Relaxed surfaces of BaTi2O5 (C2)

Miller indices refer to the conventional cell with roughly a = 16.9 Å, b = 3.9 Å, c = 9.4 Å, beta = 103.1°. A slab's termination, or an adsorbate's site, needn't be the most stable one. Unless it was free, the lattice is the bulk crystal's, which may come from another functional.

A (001) slab (12 Ba, 60 O and 24 Ti atoms), relaxed in r2SCAN with the first 54 atoms held:
96
Lattice="7.8518 0 0 -1.963 8.4511 0 0 0 34.2652" pbc="T T F"
Ba 1.94 2.261 12.365
Ba 5.866 2.261 12.365
O 0.025 0 12.516
O 3.95 0 12.516
Ba -0.023 6.19 12.668
Ba 3.903 6.19 12.668
O 1.961 4.625 13.646
O 5.887 4.625 13.646
O 0.008 2.182 14.232
O 3.934 2.182 14.232
O 2.012 0.146 14.448
O 5.938 0.146 14.448
Ti 3.799 0.209 14.451
Ti 7.725 0.209 14.451
O 1.992 6.86 15.183
O 5.918 6.86 15.183
Ti 1.97 4.988 15.327
Ti 5.896 4.988 15.327
O 0.011 4.771 15.631
O 3.937 4.771 15.631
Ti 0.024 2.695 15.959
Ti 3.95 2.695 15.959
O 1.977 3.126 16.201
O 5.903 3.126 16.201
O 0.005 0.925 16.452
O 3.931 0.925 16.452
Ba -0.015 7.387 17.133
Ba 3.911 7.387 17.133
O 1.968 5.397 17.813
O 5.894 5.397 17.813
O 0.014 3.197 18.064
O 3.94 3.197 18.064
Ti 1.987 3.627 18.307
Ti 5.913 3.627 18.307
O 1.974 1.551 18.635
O 5.9 1.551 18.635
Ti 0.007 1.334 18.938
Ti 3.933 1.334 18.938
O 1.992 7.913 19.082
O 5.918 7.913 19.082
Ti 1.836 6.114 19.814
Ti 5.762 6.114 19.814
O 0.049 6.177 19.817
O 3.975 6.177 19.817
O 1.971 4.141 20.033
O 5.897 4.141 20.033
O -0.002 1.697 20.619
O 3.924 1.697 20.619
Ba 1.94 0.132 21.597
Ba 5.866 0.132 21.597
O 1.987 6.322 21.749
O 5.913 6.322 21.749
Ba -0.023 4.061 21.9
Ba 3.903 4.061 21.9
Ba 5.869 0.759 8.136
O 5.795 7.447 8.612
O 2.042 7.484 8.654
O 0.016 5.304 8.853
O 3.924 5.295 8.864
O 5.893 3.621 9.134
Ti 5.914 5.736 9.136
Ti 1.968 5.75 9.17
O 1.973 3.673 9.319
Ti 0.024 3.463 9.673
Ti 3.906 3.486 9.688
O -0.047 1.583 9.764
O 4.019 1.591 9.822
Ti 1.785 8.275 10.546
O 4.001 8.282 10.589
Ti 5.816 8.253 10.558
O 0.02 8.302 10.651
O 5.919 6.229 10.832
O 1.939 6.249 10.857
O -0.031 3.801 11.35
O 3.945 3.826 11.364
O 1.937 2.511 22.91
O 5.903 2.507 22.908
O -0.019 0.09 23.424
O 3.95 0.077 23.417
O 3.95 6.479 23.615
O 0.067 6.485 23.674
Ti 1.885 6.507 23.704
Ti 5.713 6.511 23.722
O 1.915 4.733 24.488
O 5.973 4.739 24.457
Ti 1.991 2.85 24.588
Ti 5.868 2.845 24.583
O 3.935 2.648 24.96
Ti 0.014 0.589 25.115
Ti 3.949 0.568 25.109
O 0 2.703 25.121
O 1.967 1.032 25.408
O 5.895 1.013 25.404
O 1.865 7.304 25.639
O 5.97 7.311 25.627
Ba -0.02 5.562 26.13

A (001) slab (12 Ba, 60 O and 24 Ti atoms), relaxed in r2SCAN with the first 54 atoms held:
96
Lattice="3.9259 0 0 0 16.9022 0 0 0 34.2652" pbc="T T F"
Ba 1.94 2.261 12.365
Ba 3.903 10.712 12.365
O 0.025 0 12.516
O 1.987 8.451 12.516
Ba 3.903 6.19 12.668
Ba 1.94 14.641 12.668
O 1.961 4.625 13.646
O 3.924 13.076 13.646
O 0.008 2.182 14.232
O 1.971 10.633 14.232
O 2.012 0.146 14.448
O 0.049 8.597 14.448
Ti 3.799 0.209 14.451
Ti 1.836 8.66 14.451
O 1.992 6.86 15.183
O 0.029 15.311 15.183
Ti 1.97 4.988 15.327
Ti 0.007 13.439 15.327
O 0.011 4.771 15.631
O 1.974 13.222 15.631
Ti 0.024 2.695 15.959
Ti 1.987 11.146 15.959
O 1.977 3.126 16.201
O 0.014 11.577 16.201
O 0.005 0.925 16.452
O 1.968 9.376 16.452
Ba 3.911 7.387 17.133
Ba 1.948 15.838 17.133
O 1.968 5.397 17.813
O 0.005 13.848 17.813
O 0.014 3.197 18.064
O 1.977 11.648 18.064
Ti 1.987 3.627 18.307
Ti 0.024 12.078 18.307
O 1.974 1.551 18.635
O 0.011 10.003 18.635
Ti 0.007 1.334 18.938
Ti 1.97 9.785 18.938
O 1.992 7.913 19.082
O 0.029 16.364 19.082
Ti 1.836 6.114 19.814
O 0.049 6.177 19.817
O 2.012 14.628 19.817
Ti 3.799 14.565 19.814
O 1.971 4.141 20.033
O 0.008 12.592 20.033
O 3.924 1.697 20.619
O 1.961 10.148 20.619
Ba 1.94 0.132 21.597
Ba 3.903 8.583 21.597
O 1.987 6.322 21.749
O 0.025 14.773 21.749
Ba 3.903 4.061 21.9
Ba 1.94 12.512 21.9
Ba 1.951 0.71 8.124
O 3.915 15.957 8.521
O 1.947 7.431 8.68
O 1.947 13.845 8.797
O 0.007 5.212 8.861
Ti 1.976 5.765 9.146
Ti 0.064 14.171 9.104
O 1.969 3.442 9.15
O 3.917 12.225 9.265
O 0.015 1.488 9.644
Ti 3.924 3.458 9.634
Ti 1.965 11.919 9.698
O 1.964 10.13 10.002
Ti 1.794 8.287 10.473
Ti 3.845 16.681 10.628
O 1.998 16.769 10.582
O 0.048 8.242 10.651
O 1.959 6.158 10.848
O 0.02 14.757 10.805
O 3.915 3.708 11.326
O 1.957 12.392 11.345
O 1.952 2.615 22.939
O 3.92 10.832 22.92
O 3.922 0.164 23.417
O 1.983 8.467 23.46
Ti 1.882 6.543 23.637
O 2.011 14.983 23.614
O 0.035 6.455 23.684
Ti 3.757 14.937 23.793
O 0.001 13.095 24.263
Ti 1.961 2.865 24.631
O 1.978 4.834 24.621
Ti 0.002 11.306 24.567
O 1.954 10.999 25
Ti 0.013 0.558 25.119
O 0.006 2.88 25.115
Ti 2.027 9.053 25.161
O 1.97 1.11 25.405
O 3.909 9.379 25.469
O 3.91 15.793 25.586
O 1.952 7.267 25.745
Ba 3.914 5.612 26.141

A (001) slab (6 Ba, 30 O and 12 Ti atoms), relaxed in r2SCAN with the first 24 atoms held:
48
Lattice="3.9259 0 0 -1.963 8.4511 0 0 0 33.5849" pbc="T T F"
Ba 1.94 2.261 12.365
O 0.025 0 12.516
Ba -0.023 6.19 12.668
O 1.961 4.625 13.646
O 0.008 2.182 14.232
O 2.012 0.146 14.448
Ti 3.799 0.209 14.451
O 1.992 6.86 15.183
Ti 1.97 4.988 15.327
O 0.011 4.771 15.631
Ti 0.024 2.695 15.959
O 1.977 3.126 16.201
O 0.005 0.925 16.452
Ba -0.015 7.387 17.133
O 1.968 5.397 17.813
O 0.014 3.197 18.064
Ti 1.987 3.627 18.307
O 1.974 1.551 18.635
Ti 0.007 1.334 18.938
O 1.992 7.913 19.082
Ti 1.836 6.114 19.814
O 0.049 6.177 19.817
O 1.971 4.141 20.033
O -0.002 1.697 20.619
Ba 1.962 0.685 8.136
O 1.962 7.454 8.461
O -0.005 5.311 8.749
O 1.958 3.594 9.081
Ti 1.958 5.708 9.06
O 0.001 1.542 9.643
Ti -0.007 3.501 9.594
O 0.006 8.273 10.563
Ti 1.957 8.224 10.658
O 1.956 6.264 10.761
O -0.012 3.794 11.273
Ba 1.952 0.089 21.657
O 1.977 6.353 21.656
Ba -0.02 4.096 22.019
O 1.958 2.445 22.874
O 0.008 0.082 23.442
O 0.025 6.492 23.55
Ti 1.899 6.488 23.937
O 1.985 4.678 24.264
Ti 1.964 2.813 24.552
O 0.004 2.625 24.908
Ti 0.014 0.603 25.117
O 1.965 1 25.396
O 1.939 7.267 25.588

A (110) slab (9 Ba, 45 O and 18 Ti atoms), relaxed in r2SCAN with the first 24 atoms held:
72
Lattice="8.6761 0 0 -2.0737 9.2451 0 0 0 26.8174" pbc="T T F"
O 6.005 7.215 11.719
Ba 7.198 4.524 11.791
O -0.313 1.826 11.986
Ba -0.31 8.969 12.286
O 1.065 5.992 12.485
O 2.597 3.542 12.717
O 4.062 0.974 12.907
Ti 3.084 5.639 12.949
Ti 4.413 2.649 13.085
O 3.587 7.358 13.14
O 4.812 5.126 13.306
Ti 5.54 7.123 13.443
O 6.231 2.482 13.522
Ti 8.02 1.737 13.739
O 5.709 9.045 13.738
O -1.419 6.362 13.963
O 0.012 3.72 14.134
O 1.235 1.488 14.305
Ti 0.41 6.197 14.357
Ti 1.732 3.205 14.526
O 0.765 7.872 14.518
O 2.222 5.303 14.739
O 3.756 2.854 14.965
Ba 3.073 9.125 15.099
O -1.353 7.38 7.848
Ba -0.392 4.746 8.002
O 0.649 2.174 8.165
Ba 2.616 0.255 8.301
O 4.88 1.431 8.674
O 2.039 6.102 8.707
O 5.575 4.867 8.813
O 3.363 3.729 9.062
Ti 3.799 5.681 9.186
O 4.651 7.31 9.207
Ti 5.222 2.994 9.363
Ti 6.548 7.449 9.39
O 7.102 2.732 9.685
Ti 0.168 1.962 9.812
O -1.972 9.237 9.833
O -0.566 6.395 10.122
O 0.848 3.945 10.338
O 2.092 1.656 10.48
Ti 1.257 6.408 10.496
O 1.547 8.12 10.529
Ti 2.536 3.366 10.712
Ba 6.03 0.007 11.009
O 3.144 5.55 10.966
O 4.69 3.013 11.176
Ba 6.232 4.31 15.643
O 5.088 7.107 15.576
O 7.484 1.588 15.849
Ba -1.187 8.761 16.215
O 0.096 5.858 16.305
O 1.688 3.301 16.481
O 3.188 0.734 16.728
Ti 2.223 5.428 16.833
Ti 3.587 2.441 16.967
O 3.904 4.898 17.091
O 2.694 7.145 17.206
Ti 4.698 6.983 17.26
O 5.334 2.143 17.515
Ti 7.185 1.591 17.559
O 6.307 6.186 17.821
O 4.694 8.838 17.77
O 7.779 3.525 18.003
Ti -0.512 5.803 18.05
Ti 0.999 2.998 18.18
O 0.257 1.297 18.258
O 1.263 4.939 18.466
O 2.726 2.491 18.68
O -0.061 7.355 18.665
Ba 1.857 8.999 18.897

A (010) slab (18 Ba, 90 O and 36 Ti atoms), relaxed in r2SCAN with the first 48 atoms held:
144
Lattice="9.4749 0 0 3.7978 16.47 0 0 0 25.7906" pbc="T T F"
Ti 7.637 0.638 11.826
Ti 5.636 15.832 11.826
Ba 10.718 6.066 11.93
Ba 6.636 8.235 11.938
Ba 2.554 10.404 11.93
O 0 0 11.978
O 2.956 0.951 11.982
O 5.847 1.786 11.958
O 8.293 2.511 11.961
Ti 3.517 2.743 11.96
Ti 6.726 3.4 11.977
O 1.961 3.474 11.951
O 4.787 4.362 11.967
O 7.512 5.348 11.964
O 3.749 7.659 12.002
O 9.524 8.811 12.002
O 5.76 11.122 11.964
O 8.486 12.108 11.967
O 11.312 12.996 11.951
Ti 6.547 13.07 11.977
Ti 9.755 13.727 11.96
O 4.979 13.959 11.961
O 7.425 14.684 11.958
O 10.316 15.519 11.982
Ti 3.737 7.597 13.789
Ti 9.535 8.873 13.789
Ba 4.737 0 13.901
Ba 0.656 2.169 13.893
O 3.862 2.887 13.927
O 6.587 3.873 13.93
Ti 4.648 4.835 13.94
O 9.413 4.761 13.914
Ti 7.856 5.492 13.923
O 3.081 5.724 13.924
O 5.526 6.449 13.921
O 8.417 7.284 13.945
O 1.899 8.235 13.94
O 4.855 9.186 13.945
O 7.746 10.021 13.921
O 10.192 10.746 13.924
Ti 5.416 10.978 13.923
Ti 8.625 11.635 13.94
O 3.86 11.709 13.914
O 6.686 12.597 13.93
O 9.411 13.583 13.927
Ba 12.617 14.301 13.893
O 7.625 0.576 13.965
O 5.648 15.894 13.965
O 2.307 3.556 7.644
O 10.966 12.914 7.644
O 8.145 2.45 7.816
O 5.127 14.02 7.816
O 5.663 1.917 7.893
Ba 1.451 5.997 7.889
Ba 11.821 10.473 7.889
O 7.609 14.553 7.893
O 0 0 7.953
O 2.891 0.882 7.952
O 10.381 15.588 7.952
Ti 7.673 0.625 8.12
Ti 3.723 2.654 8.119
O 7.461 5.28 8.09
O 3.685 7.804 8.071
Ba 6.636 8.235 8.062
O 9.588 8.666 8.071
O 5.812 11.19 8.09
Ti 9.55 13.816 8.119
Ti 5.6 15.845 8.12
Ti 6.683 3.54 8.198
O 4.863 4.33 8.16
O 8.41 12.14 8.16
Ti 6.59 12.93 8.198
Ba 0.718 2.356 9.763
Ti 3.715 7.634 9.834
Ti 9.558 8.836 9.834
Ba 12.554 14.115 9.763
Ba 4.737 0 9.915
O 7.631 0.633 9.908
O 9.509 4.867 9.853
O 3.065 5.744 9.918
O 5.532 6.458 9.945
O 7.74 10.012 9.945
O 10.208 10.726 9.918
O 3.764 11.603 9.853
O 5.642 15.837 9.908
O 3.755 2.805 9.969
O 6.635 3.822 10.038
Ti 4.65 4.88 9.998
Ti 7.886 5.521 9.975
O 8.31 7.317 9.983
O 1.899 8.235 10.031
O 4.962 9.153 9.983
Ti 5.386 10.949 9.975
Ti 8.622 11.59 9.998
O 6.637 12.648 10.038
O 9.518 13.665 9.969
O 0 0 15.84
O 4.735 4.423 15.838
O 8.538 12.047 15.838
O 3.118 0.913 15.89
O 5.816 1.799 15.933
O 8.313 2.5 15.946
Ti 6.729 3.346 15.94
O 7.603 5.407 15.875
O 3.77 7.573 15.907
O 9.503 8.897 15.907
O 5.669 11.063 15.875
Ti 6.544 13.124 15.94
O 4.96 13.97 15.946
O 7.457 14.671 15.933
O 10.155 15.557 15.89
Ti 7.656 0.595 15.955
Ti 3.487 2.699 15.956
O 1.854 3.339 16.001
Ba 6.636 8.235 15.957
O 11.419 13.131 16.001
Ti 9.786 13.771 15.956
Ti 5.617 15.875 15.955
Ba 10.682 5.899 16.115
Ba 2.59 10.571 16.115
Ti 3.704 7.615 17.65
Ti 9.569 8.855 17.65
O 6.513 3.907 17.738
Ti 4.68 4.731 17.691
Ti 7.678 5.583 17.746
Ti 5.595 10.887 17.746
Ti 8.592 11.739 17.691
O 6.76 12.563 17.738
Ba 4.737 0 17.825
O 7.683 0.406 17.764
O 3.906 2.972 17.802
O 1.899 8.235 17.822
O 9.366 13.498 17.802
O 5.589 16.064 17.764
O 8.482 7.327 17.861
O 4.791 9.143 17.861
Ba 9.896 2.14 17.966
O 3.212 5.783 18.022
O 5.707 6.323 17.959
O 7.566 10.147 17.959
O 10.061 10.687 18.022
Ba 3.377 14.33 17.966
O 9.078 4.668 18.195
O 4.195 11.802 18.195

A (201) slab (12 Ba, 60 O and 24 Ti atoms), relaxed in r2SCAN with the first 38 atoms held:
96
Lattice="7.8518 0 0 -1.963 14.042 0 0 0 26.9132" pbc="T T F"
O 0.014 6.435 11.404
O 3.94 6.435 11.404
O 1.992 11.09 11.642
O 5.918 11.09 11.642
Ti 1.987 6.6 11.869
Ti 5.913 6.6 11.869
Ba 1.94 1.803 12.051
Ba 5.866 1.803 12.051
O 0.049 12.881 12.23
O 3.975 12.881 12.23
O -0.002 3.625 12.342
O 3.924 3.625 12.342
Ti 1.836 12.927 12.273
Ti 5.762 12.927 12.273
O 1.968 8.258 12.661
O 5.894 8.258 12.661
O 0.008 0.516 13.405
O 3.934 0.516 13.405
O 1.971 5.852 13.508
O 5.897 5.852 13.508
Ba -0.015 10.205 13.457
Ba 3.911 10.205 13.457
O 1.968 12.151 14.252
O 5.894 12.151 14.252
O 1.961 2.742 14.571
O 5.887 2.742 14.571
Ti 1.836 7.482 14.64
Ti 5.762 7.482 14.64
O 0.049 7.528 14.683
O 3.975 7.528 14.683
Ba -0.023 4.564 14.862
Ba 3.903 4.564 14.862
Ti 1.987 13.809 15.044
Ti 5.913 13.809 15.044
O 1.992 9.32 15.271
O 5.918 9.32 15.271
O 0.014 13.974 15.509
O 3.94 13.974 15.509
O 0.029 0.11 7.907
O 3.91 0.11 7.91
Ba 5.903 4.438 8.05
O -0.167 6.381 8.478
O 4.121 6.375 8.48
O 1.979 10.826 8.867
O 5.887 10.822 8.863
Ba 3.924 12.664 8.933
Ba -0.005 12.632 8.954
Ti 0.004 1.228 9.221
Ti 3.89 1.228 9.224
O 5.909 1.378 9.33
O 1.98 1.343 9.435
O -0.039 3.247 9.48
O 4.002 3.242 9.484
Ti 0.012 7.489 9.742
Ti 3.949 7.486 9.743
O 1.98 7.727 9.976
O 5.905 7.777 10.052
O 0.018 9.418 10.229
O 3.937 9.412 10.241
Ti 1.98 9.855 10.266
Ti 5.9 9.859 10.27
O 0.002 0.008 10.712
O 3.971 0.007 10.716
O 5.9 4.934 10.684
Ti 0.052 4.442 10.816
Ti 3.889 4.441 10.816
O 1.973 4.893 10.791
O 3.936 1.475 16.122
Ti 2.015 1.926 16.097
Ti 5.851 1.926 16.097
O 0.011 1.434 16.229
O 1.965 6.36 16.2
O 5.934 6.36 16.198
Ti 1.974 10.555 16.646
Ti 5.907 10.552 16.643
O 0.018 10.999 16.671
O 3.937 10.992 16.684
O 5.905 12.633 16.862
O 1.979 12.683 16.937
Ti 0.012 12.925 17.17
Ti 3.95 12.921 17.171
O 1.923 3.122 17.432
O 5.964 3.125 17.429
O 3.942 5.025 17.478
O 0.02 4.99 17.585
Ti 1.968 5.141 17.692
Ti 5.854 5.139 17.689
Ba -0.005 7.746 17.98
Ba 3.924 7.779 17.958
O 1.961 9.584 18.046
O 5.905 9.588 18.05
O -0.165 14.037 18.432
O 4.121 14.032 18.434
Ba 0.013 1.931 18.863
O 1.993 6.261 19.005
O 5.873 6.257 19.004
